Relaxed structures: F-43m YNiSb(100) on I-42m Cu2CdSiTe4(001)

2 cells of YNiSb(100) on 1 of Cu2CdSiTe4(001), with [001] along [100]; the film is strained by −3.0% and −3.0% in the plane and +1.7% along its normal. The learned potential PET-MAD placed the film on the substrate, for up to three pairs of terminations. DFT then relaxed up to 6 Å on each side of the interface, with the rest of the substrate held and the rest of the film rigid, and the same atoms of each slab alone.

The interface (4 Cd, 8 Cu, 14 Ni, 14 Sb, 4 Si, 16 Te and 14 Y atoms), relaxed in r2SCAN+rVV10:
74
Lattice="6.1193 0 0 0 6.1193 0 0 0 57.6" pbc="T T F"
Cu 3.054 0.032 6.59
Te 4.938 1.543 6.597
Te 1.202 4.6 6.594
Cd 3.054 3.055 8.134
Si 6.117 0.001 8.229
Te 1.423 1.406 9.803
Te 4.691 4.713 9.798
Cu 3.06 0 11.151
Cu 0 3.06 11.151
Te 4.465 1.655 12.507
Te 1.655 4.465 12.507
Cd 0 0 14.098
Si 3.06 3.06 14.098
Te 1.655 1.655 15.689
Te 4.465 4.465 15.689
Cu 3.06 0 17.045
Cu 0 3.06 17.045
Te 4.714 1.405 18.401
Te 1.405 4.714 18.401
Si 0 0 19.992
Cd 3.06 3.06 19.992
Te 1.405 1.405 21.583
Te 4.714 4.714 21.583
Cu 3.06 0 22.939
Cu 0 3.06 22.939
Te 4.443 1.68 24.29
Te 1.679 4.434 24.291
Cd 6.116 6.112 25.755
Si 3.057 3.053 25.95
Te 1.65 1.495 27.463
Te 4.466 4.605 27.463
Cu 6.115 3.047 28.76
Ni 3.056 6.107 28.965
Sb 4.585 1.481 30.465
Sb 1.524 4.611 30.465
Y 1.527 1.544 30.583
Y 4.581 4.547 30.582
Ni 3.055 3.045 32.149
Ni 6.114 6.105 32.136
Sb 1.522 1.513 33.747
Y 4.583 1.516 33.715
Y 1.525 4.574 33.715
Sb 4.587 4.577 33.747
Ni 6.114 3.045 35.327
Ni 3.054 6.104 35.327
Y 1.524 1.515 36.932
Sb 4.584 1.515 36.932
Sb 1.524 4.574 36.932
Y 4.584 4.574 36.932
Ni 3.054 3.045 38.536
Ni 6.114 6.104 38.536
Sb 1.524 1.515 40.141
Y 4.584 1.515 40.141
Y 1.524 4.574 40.141
Sb 4.584 4.574 40.141
Ni 6.114 3.045 41.745
Ni 3.054 6.104 41.745
Y 1.524 1.515 43.35
Sb 4.584 1.515 43.35
Sb 1.524 4.574 43.35
Y 4.584 4.574 43.35
Ni 3.054 3.045 44.954
Ni 6.114 6.104 44.954
Sb 1.53 1.521 46.542
Y 4.589 1.512 46.539
Y 1.524 4.579 46.539
Sb 4.581 4.57 46.542
Ni 6.117 3.047 48.127
Ni 3.056 6.106 48.128
Sb 4.599 1.508 49.749
Y 1.585 1.573 49.736
Y 4.533 4.522 49.738
Sb 1.518 4.588 49.751
Ni 6.113 6.108 51.023

The strained slab of F-43m YNiSb(100) alone (14 Ni, 14 Sb and 14 Y atoms), relaxed in r2SCAN+rVV10:
42
Lattice="6.1193 0 0 0 6.1193 0 0 0 35.84" pbc="T T F"
Ni 3.053 6.1 7.062
Sb 4.571 1.5 8.304
Y 1.457 1.578 8.313
Y 4.648 4.506 8.313
Sb 1.535 4.583 8.305
Ni 3.053 3.041 9.935
Ni 6.113 6.102 9.935
Sb 1.516 1.52 11.507
Y 4.576 1.504 11.515
Y 1.532 4.58 11.516
Sb 4.592 4.564 11.508
Ni 6.114 3.041 13.108
Ni 3.054 6.101 13.108
Y 1.525 1.512 14.712
Sb 4.584 1.512 14.712
Sb 1.525 4.571 14.712
Y 4.584 4.571 14.712
Ni 3.054 3.041 16.317
Ni 6.114 6.101 16.317
Sb 1.525 1.512 17.921
Y 4.584 1.512 17.921
Y 1.525 4.571 17.921
Sb 4.584 4.571 17.921
Ni 6.114 3.041 19.526
Ni 3.054 6.101 19.526
Y 1.525 1.512 21.13
Sb 4.584 1.512 21.13
Sb 1.525 4.571 21.13
Y 4.584 4.571 21.13
Ni 3.054 3.041 22.735
Ni 6.114 6.101 22.735
Sb 1.531 1.518 24.322
Y 4.589 1.509 24.32
Y 1.524 4.576 24.32
Sb 4.582 4.567 24.323
Ni 6.117 3.044 25.908
Ni 3.056 6.103 25.909
Sb 4.599 1.505 27.53
Y 1.585 1.57 27.516
Y 4.534 4.519 27.518
Sb 1.518 4.585 27.532
Ni 6.113 6.104 28.804
